Relaxed structures from a DFT study of the etch step HBr(g) → Br (on 1 Al) + H (on 1 O) (HBr splitting its H-Br bond, starting over Al and O) on bare α-Al2O3(1-102)

They can include metastable forms, forms that only their symmetry keeps from distorting, and reference structures, such as a clean host or a free molecule. Many lattices were held, and may come from another functional. Learned potentials proposed many of the starting structures, and made any amorphous part.

A slab (60 Al, 1 Br, 1 H and 90 O atoms), relaxed in r2SCAN+rVV10 with the first 50 atoms held:
152
Lattice="10.7983 0 0 0.6738 11.2722 0 0 0 25" pbc="T T F"
O 1.942 0.214 6
O 6.597 0.615 6
O 8.556 2.468 6
O 2.412 2.869 6
O 4.371 4.723 6
O 9.026 5.123 6
O 10.985 6.977 6
O 4.841 7.378 6
O 6.8 9.231 6
O 0.657 9.632 6
Al 8.32 0.701 6.405
Al 1.066 1.7 6.405
Al 4.136 2.955 6.405
Al 7.68 3.955 6.405
Al 10.75 5.21 6.405
Al 3.495 6.209 6.405
Al 6.565 7.464 6.405
Al 10.109 8.464 6.405
Al 2.38 9.719 6.405
Al 5.924 10.718 6.405
O 10.227 0.906 6.92
O 4.373 1.151 6.92
O 6.042 3.16 6.92
O 10.987 3.405 6.92
O 1.858 5.415 6.92
O 6.802 5.66 6.92
O 8.472 7.669 6.92
O 2.617 7.914 6.92
O 4.287 9.924 6.92
O 9.231 10.169 6.92
Al 2.884 0.315 7.686
Al 6.163 1.457 7.686
Al 9.498 2.569 7.686
Al 1.979 3.712 7.686
Al 5.314 4.824 7.686
Al 8.592 5.966 7.686
Al 1.129 7.078 7.686
Al 4.408 8.221 7.686
Al 7.743 9.333 7.686
Al 11.021 10.475 7.686
O 7.975 1.323 8.135
O 1.775 1.754 8.135
O 3.791 3.577 8.135
O 8.389 4.008 8.135
O 10.404 5.831 8.135
O 4.204 6.263 8.135
O 6.22 8.086 8.135
O 10.818 8.517 8.135
O 2.035 10.34 8.135
O 6.633 10.772 8.135
O 5.485 1.724 9.412
O 10.095 2.151 9.411
O 1.301 3.979 9.414
O 5.91 4.407 9.41
O 7.916 6.235 9.412
O 1.722 6.66 9.413
O 3.732 8.485 9.407
O 8.339 8.915 9.414
O 10.347 10.742 9.414
O 4.153 11.172 9.408
Al 8.591 0.925 9.804
Al 1.106 2.055 9.803
Al 4.409 3.185 9.804
Al 7.72 4.31 9.805
Al 11.02 5.439 9.806
Al 3.533 6.564 9.805
Al 6.838 7.692 9.805
Al 10.149 8.814 9.804
Al 2.658 9.939 9.796
Al 5.962 11.067 9.803
O 7.093 0.092 10.497
O 1.238 0.346 10.5
O 2.909 2.349 10.503
O 7.85 2.598 10.494
O 9.524 4.606 10.495
O 3.662 4.853 10.494
O 5.34 6.858 10.493
O 10.276 7.11 10.499
O 1.158 9.115 10.5
O 6.091 9.361 10.493
Al 3.034 0.644 11.185
Al 6.347 1.767 11.182
Al 9.655 2.9 11.181
Al 2.165 4.027 11.188
Al 5.469 5.155 11.187
Al 8.773 6.284 11.193
Al 1.289 7.402 11.192
Al 4.605 8.517 11.199
Al 7.893 9.651 11.193
Al 11.213 10.782 11.188
O 4.839 0.543 11.582
O 9.461 0.968 11.577
O 0.665 2.796 11.582
O 5.273 3.226 11.571
O 7.281 5.052 11.577
O 1.085 5.479 11.583
O 3.094 7.311 11.58
O 7.688 7.737 11.588
O 9.712 9.561 11.582
O 3.526 9.987 11.552
O 6.968 1.375 12.844
O 2.338 0.905 12.891
O 8.991 3.193 12.854
O 2.78 3.615 12.855
O 4.8 5.446 12.854
O 9.398 5.881 12.856
O 0.613 7.703 12.859
O 5.174 8.151 12.878
O 7.215 9.958 12.855
O 1.056 10.396 12.865
Al 2.881 10.205 13.24
Al 5.44 0.108 13.303
Al 8.765 1.257 13.285
Al 1.26 2.389 13.308
Al 4.603 3.516 13.292
Al 7.878 4.642 13.304
Al 0.414 5.752 13.316
Al 3.729 6.942 13.331
Al 6.947 8.014 13.328
Al 10.286 9.109 13.297
O 4.737 1.807 14.044
O 9.565 10.812 14.046
O 10.578 1.534 14.073
O 6.394 3.8 14.064
O 0.537 4.038 14.081
O 2.205 6.059 14.075
O 7.144 6.299 14.071
O 8.809 8.314 14.072
O 2.929 8.568 14.079
O 4.579 10.604 14.083
Al 11.384 11.011 14.537
Al 3.152 1.033 14.551
Al 6.622 1.996 14.573
Al 9.69 3.254 14.587
Al 2.447 4.257 14.585
Al 5.513 5.494 14.587
Al 9.037 6.513 14.581
Al 1.325 7.757 14.601
Al 7.927 10.002 14.583
Al 4.819 8.778 14.919
O 6.381 0.228 14.971
O 8.349 2.075 14.978
O 2.214 2.466 14.984
O 4.169 4.316 14.982
O 8.816 4.738 14.986
O 10.766 6.598 14.988
O 4.635 6.96 14.993
O 6.598 8.842 14.992
O 11.241 9.261 14.991
O 2.342 11.135 15.106
H 2.62 10.514 15.833
Br 3.992 9.432 17.086

A slab (60 Al, 1 Br, 1 H and 90 O atoms), relaxed in r2SCAN+rVV10 with the first 50 atoms held:
152
Lattice="10.7983 0 0 0.6738 11.2722 0 0 0 25" pbc="T T F"
O 1.942 0.214 6
O 6.597 0.615 6
O 8.556 2.468 6
O 2.412 2.869 6
O 4.371 4.723 6
O 9.026 5.123 6
O 10.985 6.977 6
O 4.841 7.378 6
O 6.8 9.231 6
O 0.657 9.632 6
Al 8.32 0.701 6.405
Al 1.066 1.7 6.405
Al 4.136 2.955 6.405
Al 7.68 3.955 6.405
Al 10.75 5.21 6.405
Al 3.495 6.209 6.405
Al 6.565 7.464 6.405
Al 10.109 8.464 6.405
Al 2.38 9.719 6.405
Al 5.924 10.718 6.405
O 10.227 0.906 6.92
O 4.373 1.151 6.92
O 6.042 3.16 6.92
O 10.987 3.405 6.92
O 1.858 5.415 6.92
O 6.802 5.66 6.92
O 8.472 7.669 6.92
O 2.617 7.914 6.92
O 4.287 9.924 6.92
O 9.231 10.169 6.92
Al 2.884 0.315 7.686
Al 6.163 1.457 7.686
Al 9.498 2.569 7.686
Al 1.979 3.712 7.686
Al 5.314 4.824 7.686
Al 8.592 5.966 7.686
Al 1.129 7.078 7.686
Al 4.408 8.221 7.686
Al 7.743 9.333 7.686
Al 11.021 10.475 7.686
O 7.975 1.323 8.135
O 1.775 1.754 8.135
O 3.791 3.577 8.135
O 8.389 4.008 8.135
O 10.404 5.831 8.135
O 4.204 6.263 8.135
O 6.22 8.086 8.135
O 10.818 8.517 8.135
O 2.035 10.34 8.135
O 6.633 10.772 8.135
O 5.489 1.727 9.409
O 10.093 2.151 9.414
O 1.301 3.977 9.412
O 5.91 4.405 9.414
O 7.917 6.236 9.412
O 1.726 6.659 9.411
O 3.732 8.488 9.412
O 8.336 8.917 9.413
O 10.343 10.743 9.412
O 4.149 11.17 9.408
Al 8.595 0.929 9.804
Al 1.108 2.054 9.805
Al 4.407 3.181 9.804
Al 7.721 4.305 9.806
Al 11.025 5.435 9.804
Al 3.537 6.559 9.805
Al 6.835 7.692 9.803
Al 10.149 8.817 9.803
Al 2.655 9.947 9.806
Al 5.955 11.073 9.795
O 7.093 0.1 10.5
O 1.232 0.345 10.494
O 2.911 2.349 10.495
O 7.848 2.597 10.505
O 9.526 4.602 10.496
O 3.665 4.849 10.497
O 5.34 6.86 10.495
O 10.278 7.109 10.494
O 1.154 9.114 10.495
O 6.092 9.367 10.499
Al 3.022 0.646 11.2
Al 6.355 1.765 11.186
Al 9.666 2.894 11.191
Al 2.163 4.014 11.195
Al 5.468 5.151 11.189
Al 8.782 6.279 11.181
Al 1.29 7.404 11.183
Al 4.588 8.534 11.189
Al 7.894 9.664 11.186
Al 11.212 10.786 11.188
O 4.843 0.552 11.552
O 9.453 0.967 11.581
O 0.674 2.786 11.588
O 5.279 3.218 11.585
O 7.281 5.057 11.576
O 1.09 5.477 11.577
O 3.097 7.307 11.577
O 7.698 7.739 11.579
O 9.704 9.561 11.579
O 3.519 9.992 11.58
O 2.4 0.92 12.88
O 6.954 1.325 12.892
O 8.976 3.185 12.853
O 2.788 3.619 12.858
O 4.797 5.457 12.851
O 9.398 5.88 12.85
O 0.624 7.697 12.85
O 5.213 8.135 12.857
O 7.216 9.984 12.865
O 1.02 10.392 12.856
Al 5.38 0.134 13.24
Al 8.789 1.239 13.307
Al 1.311 2.332 13.33
Al 4.58 3.481 13.306
Al 7.891 4.645 13.295
Al 0.419 5.744 13.306
Al 3.689 6.897 13.307
Al 7.005 7.977 13.293
Al 10.333 9.137 13.285
Al 2.865 10.322 13.331
O 6.392 3.827 14.047
O 8.82 8.301 14.042
O 10.561 1.54 14.078
O 4.778 1.772 14.081
O 0.534 4.045 14.065
O 2.205 6.055 14.073
O 7.152 6.3 14.072
O 2.967 8.565 14.074
O 4.66 10.547 14.079
O 9.556 10.807 14.075
Al 7.988 9.933 14.538
Al 6.615 2.076 14.552
Al 9.708 3.247 14.577
Al 2.432 4.245 14.59
Al 5.504 5.503 14.576
Al 9.058 6.496 14.582
Al 1.334 7.762 14.584
Al 4.862 8.76 14.597
Al 0.676 11.004 14.588
Al 3.121 0.975 14.917
O 8.328 2.083 14.982
O 2.189 2.493 14.993
O 4.166 4.326 14.975
O 8.82 4.73 14.98
O 10.777 6.593 14.983
O 4.64 6.992 14.988
O 6.605 8.85 14.99
O 11.225 9.237 14.978
O 2.38 11.087 14.995
O 6.451 0.195 15.108
H 5.778 0.088 15.834
Br 4.121 0.669 17.083

A slab (60 Al, 1 Br, 1 H and 90 O atoms), relaxed in r2SCAN+rVV10 with the first 50 atoms held:
152
Lattice="10.7983 0 0 0.6738 11.2722 0 0 0 25" pbc="T T F"
O 1.942 0.214 6
O 6.597 0.615 6
O 8.556 2.468 6
O 2.412 2.869 6
O 4.371 4.723 6
O 9.026 5.123 6
O 10.985 6.977 6
O 4.841 7.378 6
O 6.8 9.231 6
O 0.657 9.632 6
Al 8.32 0.701 6.405
Al 1.066 1.7 6.405
Al 4.136 2.955 6.405
Al 7.68 3.955 6.405
Al 10.75 5.21 6.405
Al 3.495 6.209 6.405
Al 6.565 7.464 6.405
Al 10.109 8.464 6.405
Al 2.38 9.719 6.405
Al 5.924 10.718 6.405
O 10.227 0.906 6.92
O 4.373 1.151 6.92
O 6.042 3.16 6.92
O 10.987 3.405 6.92
O 1.858 5.415 6.92
O 6.802 5.66 6.92
O 8.472 7.669 6.92
O 2.617 7.914 6.92
O 4.287 9.924 6.92
O 9.231 10.169 6.92
Al 2.884 0.315 7.686
Al 6.163 1.457 7.686
Al 9.498 2.569 7.686
Al 1.979 3.712 7.686
Al 5.314 4.824 7.686
Al 8.592 5.966 7.686
Al 1.129 7.078 7.686
Al 4.408 8.221 7.686
Al 7.743 9.333 7.686
Al 11.021 10.475 7.686
O 7.975 1.323 8.135
O 1.775 1.754 8.135
O 3.791 3.577 8.135
O 8.389 4.008 8.135
O 10.404 5.831 8.135
O 4.204 6.263 8.135
O 6.22 8.086 8.135
O 10.818 8.517 8.135
O 2.035 10.34 8.135
O 6.633 10.772 8.135
O 5.484 1.726 9.412
O 10.098 2.151 9.412
O 1.303 3.977 9.415
O 5.909 4.408 9.41
O 7.916 6.233 9.411
O 1.724 6.66 9.412
O 3.729 8.485 9.411
O 8.338 8.916 9.411
O 10.347 10.744 9.412
O 4.149 11.171 9.41
Al 8.591 0.929 9.804
Al 1.111 2.052 9.807
Al 4.406 3.184 9.806
Al 7.719 4.305 9.804
Al 11.023 5.435 9.804
Al 3.534 6.559 9.803
Al 6.837 7.689 9.802
Al 10.148 8.817 9.801
Al 2.66 9.95 9.801
Al 5.955 11.072 9.803
O 7.091 0.097 10.492
O 1.24 0.347 10.508
O 2.911 2.347 10.508
O 7.851 2.598 10.492
O 9.527 4.604 10.494
O 3.659 4.854 10.496
O 5.338 6.858 10.495
O 10.277 7.11 10.495
O 1.157 9.117 10.497
O 6.089 9.361 10.49
Al 3.033 0.65 11.22
Al 6.347 1.771 11.182
Al 9.666 2.897 11.184
Al 2.162 4.019 11.197
Al 5.468 5.15 11.187
Al 8.778 6.274 11.185
Al 1.285 7.404 11.183
Al 4.596 8.525 11.183
Al 7.889 9.662 11.181
Al 11.212 10.785 11.186
O 4.842 0.544 11.58
O 9.458 0.969 11.575
O 0.675 2.787 11.59
O 5.271 3.23 11.574
O 7.28 5.051 11.577
O 1.086 5.48 11.58
O 3.091 7.312 11.585
O 7.697 7.732 11.575
O 9.707 9.561 11.574
O 3.523 9.985 11.565
O 6.964 1.386 12.841
O 8.988 3.195 12.849
O 7.211 9.953 12.844
O 2.368 0.887 12.937
O 2.786 3.621 12.857
O 4.799 5.455 12.854
O 9.395 5.883 12.853
O 0.613 7.708 12.851
O 5.196 8.139 12.86
O 1.045 10.395 12.863
Al 5.425 0.129 13.308
Al 8.753 1.265 13.281
Al 1.303 2.35 13.33
Al 4.597 3.5 13.304
Al 7.873 4.633 13.305
Al 0.406 5.741 13.306
Al 3.695 6.896 13.311
Al 7.01 8 13.299
Al 10.283 9.112 13.281
Al 2.881 10.28 13.267
O 9.555 10.808 14.031
O 10.572 1.533 14.068
O 4.744 1.808 14.055
O 6.387 3.809 14.071
O 0.531 4.046 14.07
O 2.196 6.066 14.069
O 7.144 6.3 14.069
O 8.808 8.307 14.059
O 2.944 8.593 14.106
O 4.596 10.551 14.077
Al 11.352 11.013 14.522
Al 6.613 1.996 14.588
Al 9.7 3.25 14.579
Al 2.431 4.252 14.588
Al 5.507 5.504 14.587
Al 9.041 6.501 14.582
Al 1.314 7.76 14.577
Al 4.872 8.766 14.609
Al 7.921 10.006 14.568
O 6.398 0.223 14.95
Al 3.231 1.053 14.867
O 8.348 2.079 14.973
O 2.186 2.492 14.986
O 4.156 4.341 14.982
O 8.817 4.734 14.982
O 10.766 6.599 14.983
O 4.624 6.995 14.987
O 6.596 8.833 14.981
O 11.228 9.256 14.988
O 2.297 11.112 15.096
H 2.502 10.606 15.897
Br 3.843 0.472 17.085

A slab (60 Al, 1 Br, 1 H and 90 O atoms), relaxed in r2SCAN+rVV10 with the first 50 atoms held:
152
Lattice="10.7983 0 0 0.6738 11.2722 0 0 0 25" pbc="T T F"
O 1.942 0.214 6
O 6.597 0.615 6
O 8.556 2.468 6
O 2.412 2.869 6
O 4.371 4.723 6
O 9.026 5.123 6
O 10.985 6.977 6
O 4.841 7.378 6
O 6.8 9.231 6
O 0.657 9.632 6
Al 8.32 0.701 6.405
Al 1.066 1.7 6.405
Al 4.136 2.955 6.405
Al 7.68 3.955 6.405
Al 10.75 5.21 6.405
Al 3.495 6.209 6.405
Al 6.565 7.464 6.405
Al 10.109 8.464 6.405
Al 2.38 9.719 6.405
Al 5.924 10.718 6.405
O 10.227 0.906 6.92
O 4.373 1.151 6.92
O 6.042 3.16 6.92
O 10.987 3.405 6.92
O 1.858 5.415 6.92
O 6.802 5.66 6.92
O 8.472 7.669 6.92
O 2.617 7.914 6.92
O 4.287 9.924 6.92
O 9.231 10.169 6.92
Al 2.884 0.315 7.686
Al 6.163 1.457 7.686
Al 9.498 2.569 7.686
Al 1.979 3.712 7.686
Al 5.314 4.824 7.686
Al 8.592 5.966 7.686
Al 1.129 7.078 7.686
Al 4.408 8.221 7.686
Al 7.743 9.333 7.686
Al 11.021 10.475 7.686
O 7.975 1.323 8.135
O 1.775 1.754 8.135
O 3.791 3.577 8.135
O 8.389 4.008 8.135
O 10.404 5.831 8.135
O 4.204 6.263 8.135
O 6.22 8.086 8.135
O 10.818 8.517 8.135
O 2.035 10.34 8.135
O 6.633 10.772 8.135
O 5.487 1.722 9.406
O 10.097 2.153 9.413
O 1.302 3.979 9.414
O 5.908 4.41 9.407
O 7.912 6.232 9.414
O 1.725 6.661 9.411
O 3.73 8.486 9.415
O 8.338 8.916 9.411
O 10.347 10.743 9.412
O 4.15 11.169 9.411
Al 8.599 0.928 9.803
Al 1.109 2.048 9.806
Al 4.409 3.176 9.794
Al 7.717 4.303 9.802
Al 11.02 5.438 9.804
Al 3.534 6.564 9.804
Al 6.833 7.694 9.806
Al 10.151 8.822 9.804
Al 2.655 9.952 9.809
Al 5.956 11.068 9.802
O 7.098 0.095 10.491
O 1.234 0.345 10.498
O 2.915 2.351 10.502
O 7.85 2.598 10.49
O 9.52 4.605 10.498
O 3.665 4.854 10.502
O 5.336 6.856 10.507
O 10.277 7.111 10.494
O 1.156 9.116 10.497
O 6.089 9.359 10.493
Al 3.038 0.639 11.211
Al 6.361 1.75 11.181
Al 9.656 2.893 11.192
Al 2.158 4.019 11.186
Al 5.461 5.153 11.182
Al 8.775 6.281 11.178
Al 1.287 7.412 11.183
Al 4.587 8.538 11.195
Al 7.898 9.662 11.183
Al 11.213 10.788 11.201
O 5.287 3.225 11.546
O 4.853 0.54 11.57
O 9.454 0.974 11.583
O 0.673 2.791 11.587
O 7.263 5.051 11.587
O 1.086 5.483 11.574
O 3.093 7.302 11.584
O 7.697 7.734 11.571
O 9.71 9.563 11.579
O 3.519 9.99 11.59
O 9.386 5.891 12.846
O 7.215 9.95 12.844
O 2.386 0.923 12.878
O 6.959 1.396 12.856
O 8.968 3.201 12.852
O 2.801 3.648 12.857
O 4.761 5.398 12.904
O 0.62 7.704 12.855
O 5.202 8.113 12.863
O 1.031 10.396 12.87
Al 4.597 3.443 13.21
Al 5.415 0.131 13.313
Al 8.754 1.242 13.313
Al 1.276 2.303 13.307
Al 7.876 4.634 13.303
Al 0.387 5.775 13.282
Al 3.682 6.908 13.313
Al 7.024 8.02 13.291
Al 10.31 9.155 13.307
Al 2.869 10.329 13.351
O 4.715 1.819 14.016
O 0.499 4.07 14.033
O 7.154 6.309 14.045
O 10.548 1.551 14.076
O 6.328 3.83 14.12
O 2.207 6.049 14.074
O 8.817 8.31 14.058
O 2.965 8.557 14.094
O 4.631 10.549 14.104
O 9.569 10.809 14.07
Al 2.308 4.258 14.527
Al 6.585 1.974 14.627
Al 9.683 3.249 14.576
Al 5.567 5.535 14.555
Al 9.051 6.515 14.577
Al 1.323 7.773 14.59
Al 4.867 8.761 14.602
Al 7.935 10.007 14.573
Al 0.672 11.016 14.599
O 6.386 0.208 14.948
Al 3.133 1.016 14.904
O 8.32 2.097 14.986
O 2.149 2.526 14.958
O 8.803 4.745 14.978
O 10.776 6.593 14.979
O 4.636 6.963 14.994
O 6.598 8.822 14.982
O 11.233 9.246 14.993
O 2.383 11.123 15.025
O 4.079 4.341 15.149
H 4.217 3.628 15.814
Br 4.24 1.458 17.024
